Relaxed structures: Fm-3m MgS(100) on I-42d SiO2(001)

9 cells of MgS(100) on 5 of SiO2(001), with [01-1] along [120]; the film is strained by −0.6% and −0.6% in the plane and +0.6% along its normal. The learned potential PET-MAD placed the film on the substrate, for up to three pairs of terminations. DFT then relaxed up to 6 Å on each side of the interface, with the rest of the substrate held and the rest of the film rigid, and the same atoms of each slab alone.

The interface (63 Mg, 100 O, 63 S and 50 Si atoms), relaxed in r2SCAN+rVV10:
276
Lattice="4.8856 9.7713 0 -9.7713 4.8856 0 0 0 50.4" pbc="T T F"
O -2.706 3.161 7.374
O -7.592 8.046 7.374
O -2.706 8.046 7.374
O 2.179 8.046 7.374
O -2.706 12.932 7.374
Si -7.086 4.274 8.261
Si -2.2 4.274 8.261
Si -7.086 9.159 8.261
Si -2.2 9.159 8.261
Si 2.685 9.16 8.261
O -5.567 4.529 8.676
O -0.682 4.529 8.676
O -5.567 9.415 8.676
O -0.682 9.415 8.676
O 4.204 9.415 8.676
O -7.985 5.303 9.12
O -3.099 5.303 9.12
O 1.787 5.303 9.12
O -3.099 10.188 9.12
O 1.787 10.188 9.12
Si -9.439 5.085 9.799
Si -4.553 5.085 9.799
Si 0.332 5.085 9.799
Si -4.553 9.971 9.799
Si 0.332 9.971 9.799
O -0.257 1.563 10.415
O -5.143 6.449 10.415
O -0.258 6.449 10.415
O -5.143 11.335 10.415
O -0.258 11.335 10.415
O -4.333 3.999 10.975
O 0.553 3.999 10.975
O -4.333 8.884 10.975
O 0.553 8.884 10.975
O -4.333 13.77 10.975
Si -4.828 2.606 11.608
Si 0.057 2.606 11.608
Si -4.828 7.492 11.608
Si 0.057 7.492 11.608
Si -4.828 12.377 11.608
O -3.687 1.95 12.539
O -1.257 2.931 12.475
O -8.572 6.836 12.539
O -3.687 6.836 12.539
O 1.199 6.835 12.539
O -6.142 7.817 12.475
O -1.257 7.817 12.475
O 3.629 7.817 12.475
O -3.687 11.721 12.539
O -1.257 12.702 12.475
Si -2.443 2.443 13.441
Si -7.329 7.329 13.441
Si -2.443 7.329 13.441
Si 2.443 7.329 13.441
Si -2.443 12.214 13.441
O -1.916 1.221 14.354
O -2.97 3.664 14.354
O -6.801 6.107 14.354
O -1.916 6.107 14.354
O 2.97 6.107 14.354
O -7.856 8.55 14.354
O -2.97 8.55 14.354
O 1.916 8.55 14.354
O -1.916 10.993 14.354
O -2.97 13.436 14.354
Si -7.329 4.886 15.266
Si -2.443 4.886 15.266
Si 2.443 4.886 15.266
Si -2.443 9.771 15.266
Si 2.443 9.771 15.266
O -6.107 4.359 16.178
O -1.221 4.359 16.178
O -8.55 5.413 16.178
O -3.664 5.413 16.178
O 1.221 5.413 16.178
O -6.107 9.244 16.178
O -1.221 9.244 16.178
O 3.664 9.244 16.178
O -3.664 10.299 16.178
O 1.221 10.299 16.178
Si 0 0 17.09
Si -4.886 4.886 17.09
Si 0 4.886 17.09
Si -4.886 9.771 17.09
Si 0 9.771 17.09
O -0.527 1.221 18.003
O -4.359 3.664 18.003
O 0.527 3.664 18.003
O -5.413 6.107 18.003
O -0.527 6.107 18.003
O -4.359 8.55 18.003
O 0.527 8.55 18.003
O -5.413 10.993 18.003
O -0.527 10.993 18.003
O -4.359 13.435 18.003
Si -4.886 2.443 18.915
Si 0 2.443 18.915
Si -4.886 7.329 18.915
Si 0 7.329 18.915
Si -4.886 12.214 18.915
O -3.655 1.963 19.82
O -1.22 3.024 19.775
O -8.567 6.751 19.811
O 1.229 6.789 19.805
O -6.149 7.829 19.792
O -3.63 11.717 19.78
O -3.696 6.949 19.935
O -1.203 7.794 19.887
O -1.198 12.715 19.865
O 3.695 7.676 19.955
Si -2.343 2.31 20.672
Si -7.294 7.163 20.708
Si -2.412 12.116 20.74
Si 2.43 7.143 20.812
Si -2.392 7.258 20.841
O 3.097 10.664 21.211
O -6.716 5.844 21.451
O -2.017 5.843 21.533
O -1.993 10.767 21.498
O 2.688 5.846 21.734
O -7.784 8.221 21.808
O 2.021 8.31 21.84
O -2.621 3.293 21.907
O -2.813 13.202 21.856
O -2.606 8.318 22.04
Si 2.35 9.789 22.35
Si -7.436 4.868 22.526
Si -2.591 4.758 22.567
Si 2.255 4.635 22.707
Si -2.482 9.795 22.692
O 0.939 10.481 22.694
O -8.857 5.487 22.899
O -4.117 5.02 23.03
O -3.917 10.192 23.337
O 0.884 4.834 23.565
O 3.335 9.787 23.634
O -6.359 9.3 23.784
O -0.466 2.483 23.937
O -6.538 4.718 23.881
O -1.682 4.756 23.91
O -1.366 10.002 23.857
Si -0.208 0.876 24.017
Si 0.055 10.77 24.017
O -4.928 2.653 24.105
Si -5.009 4.279 24.155
Si -0.297 4.038 24.339
Si -4.864 9.379 24.404
O -4.304 7.968 24.791
O 0.805 10.337 25.35
O 0.163 0.366 25.465
S -4.166 4.778 26.066
S -5.16 10.564 26.22
Mg -3.486 2.259 26.298
Mg 3.929 8.601 26.376
S -0.111 4.099 26.462
Mg -4.326 7.384 26.572
Mg 0.474 9.463 27.141
Mg 0.577 1.192 27.214
S -6.791 7.032 27.22
S 1.595 7.196 27.154
S -2.066 8.425 27.235
Mg -7.411 9.586 27.159
Mg -0.695 6.411 27.308
Mg -2.917 10.937 27.423
Mg -6.26 4.419 27.46
S 2.914 10.554 27.493
S -0.636 11.761 27.535
S -3.646 13.374 27.532
S 2.122 4.592 29.749
S -1.119 6.069 29.77
Mg -6.816 7.015 29.81
Mg 1.411 7.076 29.823
Mg -1.989 8.565 29.842
S 0.514 1.372 29.9
S -4.402 7.76 29.909
Mg 2.896 10.264 29.933
S -2.799 2.982 30.006
S -6.013 4.567 29.956
S 0.435 9.388 29.954
S -2.87 10.959 29.979
Mg -0.309 11.841 29.969
Mg -3.652 13.472 29.982
Mg -0.392 3.677 30.088
Mg -3.596 5.343 30.124
S 3.753 7.799 30.054
Mg -5.252 10.254 30.13
Mg 0.474 1.282 32.571
Mg -2.783 2.911 32.571
S -0.34 3.725 32.571
Mg -6.04 4.54 32.571
Mg 2.103 4.54 32.571
S -3.597 5.354 32.571
Mg -1.154 6.168 32.571
S -6.854 6.982 32.571
S 1.289 6.982 32.571
Mg -4.411 7.797 32.571
Mg 3.731 7.797 32.571
S -1.969 8.611 32.571
Mg 0.474 9.425 32.571
S -5.226 10.239 32.571
S 2.917 10.24 32.571
Mg -2.783 11.054 32.571
S -0.34 11.868 32.571
S -3.597 13.497 32.571
S 0.474 1.282 35.176
S -2.783 2.911 35.176
Mg -0.34 3.725 35.176
S -6.04 4.54 35.176
S 2.103 4.54 35.176
Mg -3.597 5.354 35.176
S -1.154 6.168 35.176
Mg -6.854 6.982 35.176
Mg 1.289 6.982 35.176
S -4.411 7.797 35.176
S 3.731 7.797 35.176
Mg -1.969 8.611 35.176
S 0.474 9.425 35.176
Mg -5.226 10.239 35.176
Mg 2.917 10.24 35.176
S -2.783 11.054 35.176
Mg -0.34 11.868 35.176
Mg -3.597 13.497 35.176
Mg 0.474 1.282 37.781
Mg -2.783 2.911 37.781
S -0.34 3.725 37.781
Mg -6.04 4.54 37.781
Mg 2.103 4.54 37.781
S -3.597 5.354 37.781
Mg -1.154 6.168 37.781
S -6.854 6.982 37.781
S 1.289 6.982 37.781
Mg -4.411 7.797 37.781
Mg 3.731 7.797 37.781
S -1.969 8.611 37.781
Mg 0.474 9.425 37.781
S -5.226 10.239 37.781
S 2.917 10.24 37.781
Mg -2.783 11.054 37.781
S -0.34 11.868 37.781
S -3.597 13.497 37.781
S 0.474 1.281 40.353
S -2.783 2.91 40.353
Mg -0.34 3.726 40.435
S -6.041 4.538 40.353
S 2.102 4.538 40.353
Mg -3.597 5.354 40.435
S -1.155 6.167 40.353
Mg -6.854 6.983 40.435
Mg 1.288 6.983 40.435
S -4.412 7.795 40.353
S 3.731 7.795 40.353
Mg -1.969 8.611 40.435
S 0.474 9.424 40.353
Mg -5.226 10.24 40.435
Mg 2.917 10.24 40.435
S -2.783 11.053 40.353
Mg -0.34 11.868 40.435
Mg -3.597 13.497 40.435
Mg 0.472 1.285 42.868
Mg -2.785 2.913 42.868
Mg -6.042 4.542 42.868
Mg 2.1 4.542 42.868
Mg -1.157 6.17 42.868
Mg -4.414 7.799 42.868
Mg 3.729 7.799 42.868
Mg 0.472 9.427 42.868
Mg -2.785 11.056 42.868
S -0.341 3.725 43.054
S -3.598 5.353 43.054
S -6.855 6.982 43.054
S 1.287 6.982 43.054
S -1.97 8.61 43.054
S -5.227 10.239 43.054
S 2.916 10.239 43.054
S -0.341 11.867 43.054
S -3.598 13.496 43.054

The strained slab of Fm-3m MgS(100) alone (63 Mg and 63 S atoms), relaxed in r2SCAN+rVV10:
126
Lattice="4.8856 9.7713 0 -9.7713 4.8856 0 0 0 28.8" pbc="T T F"
S -0.343 3.722 6.508
S -3.6 5.351 6.508
S -6.857 6.979 6.508
S 1.286 6.979 6.508
S -1.971 8.608 6.508
S -5.228 10.237 6.508
S 2.914 10.237 6.508
S -0.342 11.865 6.508
S -3.6 13.494 6.508
Mg 0.471 1.28 6.699
Mg -2.786 2.909 6.699
Mg -6.043 4.537 6.699
Mg 2.1 4.537 6.699
Mg -1.157 6.166 6.699
Mg -4.414 7.795 6.699
Mg 3.729 7.795 6.699
Mg 0.472 9.423 6.699
Mg -2.786 11.052 6.699
Mg -0.342 3.723 9.144
Mg -3.599 5.351 9.144
Mg -6.856 6.98 9.144
Mg 1.287 6.98 9.144
Mg -1.97 8.608 9.144
Mg -5.227 10.237 9.144
Mg 2.916 10.237 9.144
Mg -0.342 11.865 9.144
Mg -3.599 13.494 9.144
S 0.473 1.28 9.209
S -2.785 2.908 9.209
S -6.042 4.537 9.209
S 2.101 4.537 9.209
S -1.156 6.166 9.209
S -4.413 7.794 9.209
S 3.73 7.794 9.209
S 0.473 9.422 9.209
S -2.785 11.051 9.209
Mg 0.474 1.28 11.796
Mg -2.783 2.909 11.796
S -0.34 3.723 11.796
Mg -6.04 4.538 11.796
Mg 2.103 4.538 11.796
S -3.597 5.352 11.796
Mg -1.154 6.166 11.796
S -6.854 6.98 11.796
S 1.288 6.98 11.796
Mg -4.412 7.795 11.796
Mg 3.731 7.795 11.796
S -1.969 8.609 11.796
Mg 0.474 9.423 11.796
S -5.226 10.238 11.796
S 2.917 10.238 11.796
Mg -2.783 11.052 11.796
S -0.34 11.866 11.796
S -3.597 13.495 11.796
S 0.474 1.28 14.4
S -2.783 2.909 14.4
Mg -0.34 3.723 14.4
S -6.04 4.538 14.4
S 2.103 4.538 14.4
Mg -3.597 5.352 14.4
S -1.154 6.166 14.4
Mg -6.854 6.98 14.4
Mg 1.288 6.98 14.4
S -4.412 7.795 14.4
S 3.731 7.795 14.4
Mg -1.969 8.609 14.4
S 0.474 9.423 14.4
Mg -5.226 10.238 14.4
Mg 2.917 10.238 14.4
S -2.783 11.052 14.4
Mg -0.34 11.866 14.4
Mg -3.597 13.495 14.4
Mg 0.474 1.28 17.005
Mg -2.783 2.909 17.005
S -0.34 3.723 17.005
Mg -6.04 4.538 17.005
Mg 2.103 4.538 17.005
S -3.597 5.352 17.005
Mg -1.154 6.166 17.005
S -6.854 6.98 17.005
S 1.288 6.98 17.005
Mg -4.412 7.795 17.005
Mg 3.731 7.795 17.005
S -1.969 8.609 17.005
Mg 0.474 9.423 17.005
S -5.226 10.238 17.005
S 2.917 10.238 17.005
Mg -2.783 11.052 17.005
S -0.34 11.866 17.005
S -3.597 13.495 17.005
S 0.473 1.279 19.578
S -2.784 2.908 19.578
S -6.041 4.536 19.578
S 2.102 4.536 19.578
S -1.155 6.165 19.578
S -4.412 7.793 19.578
S 3.731 7.793 19.578
S 0.473 9.422 19.578
S -2.784 11.05 19.578
Mg -0.34 3.724 19.659
Mg -3.597 5.352 19.659
Mg -6.855 6.981 19.659
Mg 1.288 6.981 19.659
Mg -1.969 8.609 19.659
Mg -5.226 10.238 19.659
Mg 2.917 10.238 19.659
Mg -0.34 11.866 19.659
Mg -3.597 13.495 19.659
Mg 0.472 1.282 22.092
Mg -2.785 2.911 22.092
Mg -6.042 4.54 22.092
Mg 2.1 4.54 22.092
Mg -1.157 6.168 22.092
Mg -4.414 7.797 22.092
Mg 3.729 7.797 22.092
Mg 0.472 9.425 22.092
Mg -2.785 11.054 22.092
S -0.341 3.723 22.278
S -3.599 5.351 22.278
S -6.856 6.98 22.278
S 1.287 6.98 22.278
S -1.97 8.608 22.278
S -5.227 10.237 22.278
S 2.916 10.237 22.278
S -0.341 11.865 22.278
S -3.599 13.494 22.278
